Relaxed surfaces of LaKBa4In4O12 (Cmmm)

Miller indices refer to the conventional cell with roughly a = 5.9 Å, b = 21.1 Å, c = 5.9 Å. A slab's termination, or an adsorbate's site, needn't be the most stable one. Unless it was free, the lattice is the bulk crystal's, which may come from another functional.

A (010) slab (4 Ba, 4 In, 1 K, 1 La and 12 O atoms), relaxed in r2SCAN:
22
Lattice="5.905 0 0 0 5.9082 0 0 0 24.0581" pbc="T T F"
O 2.952 0 7.933
O 0 2.954 7.933
Ba 0 0 8.199
Ba 2.952 2.954 8.259
In 2.952 0 9.997
In 0 2.954 9.998
O 1.405 1.405 10.384
O 4.5 1.405 10.384
O 1.405 4.503 10.384
O 4.5 4.503 10.384
La 0 0 12.029
K 2.952 2.954 12.029
O 1.405 1.405 13.674
O 4.5 1.405 13.674
O 1.405 4.503 13.674
O 4.5 4.503 13.674
In 2.952 0 14.061
In 0 2.954 14.061
Ba 2.952 2.954 15.799
Ba 0 0 15.859
O 2.952 0 16.125
O 0 2.954 16.125

A (111) slab (12 Ba, 12 In, 3 K, 3 La and 36 O atoms), relaxed in r2SCAN:
66
Lattice="8.3532 0 0 2.0895 10.7072 0 0 0 27.6495" pbc="T T F"
O 4.188 3.848 7.933
O 8.356 3.542 7.959
In 2.097 4.144 8.195
In 6.271 4.163 8.186
O 2.061 6.042 8.942
O 6.307 6.087 8.899
Ba 2.084 8.577 9.162
Ba 6.274 8.557 9.215
O 3.889 10.587 9.35
O 8.644 10.606 9.355
K 4.186 1.572 9.511
La 8.357 1.579 9.726
O 1.977 3.109 10.02
O 6.389 3.153 10.025
Ba 4.185 5.378 10.508
Ba 8.355 5.405 10.553
O 4.268 7.913 10.972
O 8.267 7.938 10.973
In 4.178 9.992 11.37
In 8.358 10.005 11.376
O 2.092 10.198 11.491
O 6.267 10.347 11.469
O 8.359 2.738 11.954
O 4.181 2.81 12.135
In 2.097 3.178 12.145
In 6.268 3.169 12.153
O 2.044 5.229 12.62
O 6.325 5.2 12.659
Ba 2.087 7.815 13.121
Ba 6.268 7.784 13.112
O 4.335 9.932 13.508
O 8.201 9.914 13.513
La 4.179 0.815 13.825
K 8.356 0.815 13.825
O 2.247 2.423 14.136
O 6.112 2.404 14.142
Ba 8.36 4.522 14.529
Ba 4.179 4.553 14.537
O 4.122 7.136 14.991
O 8.403 7.108 15.03
In 4.18 9.168 15.496
In 8.351 9.158 15.504
O 6.266 9.526 15.515
O 2.088 9.599 15.696
O 4.18 1.989 16.18
O 8.355 2.138 16.159
In 2.089 2.331 16.273
In 6.269 2.344 16.279
O 2.18 4.398 16.676
O 6.179 4.424 16.677
Ba 2.092 6.932 17.097
Ba 6.262 6.958 17.142
O 4.058 9.183 17.624
O 8.47 9.227 17.629
La 8.354 0.05 17.924
K 4.171 0.057 18.139
O 1.803 1.73 18.295
O 6.558 1.749 18.299
Ba 4.173 3.779 18.435
Ba 8.363 3.759 18.488
O 8.386 6.294 18.708
O 4.14 6.249 18.751
In 4.176 8.173 19.463
In 8.35 8.193 19.455
O 6.26 8.488 19.717
O 2.091 8.794 19.69

A (101) slab (20 Ba, 20 In, 5 K, 5 La and 60 O atoms), relaxed in r2SCAN:
110
Lattice="8.3532 0 0 0 21.0031 0 0 0 24.3586" pbc="T T F"
K 2.089 10.502 7.798
O 0.009 1.985 7.906
O 0.009 19.018 7.906
O 4.176 1.733 7.975
O 4.437 8.793 7.97
O 8.095 8.794 7.968
O 4.437 12.21 7.97
O 8.095 12.209 7.968
O 4.176 19.27 7.975
In 2.089 2.287 8.075
In 6.273 2.269 8.078
La 6.27 10.502 8.149
In 2.089 18.716 8.075
In 6.273 18.734 8.078
Ba 2.102 6.743 8.226
Ba 6.263 6.74 8.171
Ba 2.102 14.26 8.226
Ba 6.263 14.263 8.171
O 2.124 4.315 8.414
O 6.237 4.278 8.436
O 2.124 16.689 8.414
O 6.237 16.725 8.436
K 0.006 0 9.941
La 4.177 0 10.013
O 2.233 1.619 10.071
O 6.124 1.605 10.076
Ba 8.352 3.861 10.138
O 0.026 6.47 10.092
O 4.156 6.49 10.105
In 0.007 8.57 10.063
In 4.176 8.581 10.068
O 2.09 8.925 10.072
O 6.269 8.927 10.092
O 2.09 12.078 10.072
O 6.269 12.076 10.092
In 0.007 12.433 10.063
In 4.176 12.422 10.068
O 0.026 14.533 10.092
O 4.156 14.513 10.105
Ba 8.352 17.143 10.138
O 2.233 19.384 10.071
O 6.124 19.398 10.076
Ba 4.184 3.878 10.165
Ba 4.184 17.125 10.165
O 4.179 1.63 12.101
O 4.179 19.373 12.101
In 2.089 2.017 12.179
In 6.266 2.022 12.179
O 2.089 4.122 12.179
O 6.266 4.147 12.179
Ba 2.089 6.704 12.179
Ba 6.266 6.749 12.179
O 0.178 8.879 12.176
O 4.001 8.879 12.183
La 2.089 10.502 12.179
K 6.266 10.502 12.179
O 0.178 12.124 12.176
O 4.001 12.124 12.183
Ba 2.089 14.3 12.179
Ba 6.266 14.254 12.179
O 2.089 16.881 12.179
O 6.266 16.856 12.179
In 2.089 18.986 12.179
In 6.266 18.981 12.179
O -0.001 1.63 12.258
O -0.001 19.373 12.258
Ba 4.18 3.861 14.221
Ba 8.348 3.878 14.193
Ba 4.18 17.143 14.221
Ba 8.348 17.125 14.193
La 0.002 0 14.346
O 1.946 1.619 14.288
O 6.408 1.605 14.283
O 0.023 6.49 14.254
O 4.153 6.47 14.266
In 0.003 8.581 14.29
In 4.172 8.57 14.295
O 2.089 8.925 14.286
O 6.263 8.927 14.266
O 2.089 12.078 14.286
O 6.263 12.076 14.266
In 0.003 12.422 14.29
In 4.172 12.433 14.295
O 0.023 14.513 14.254
O 4.153 14.533 14.266
O 1.946 19.384 14.288
O 6.408 19.398 14.283
K 4.173 0 14.418
O 2.055 4.315 15.944
O 6.295 4.278 15.923
O 2.055 16.689 15.944
O 6.295 16.725 15.923
Ba 2.076 6.743 16.133
Ba 2.076 14.26 16.133
Ba 6.269 6.74 16.188
La 6.262 10.502 16.21
Ba 6.269 14.263 16.188
In 2.09 2.287 16.284
In 6.259 2.269 16.281
In 2.09 18.716 16.284
In 6.259 18.734 16.281
O 0.003 1.733 16.384
O 4.437 8.794 16.39
O 8.095 8.793 16.389
O 4.437 12.209 16.39
O 8.095 12.21 16.389
O 0.003 19.27 16.384
O 4.17 1.985 16.453
O 4.17 19.018 16.453
K 2.09 10.502 16.56
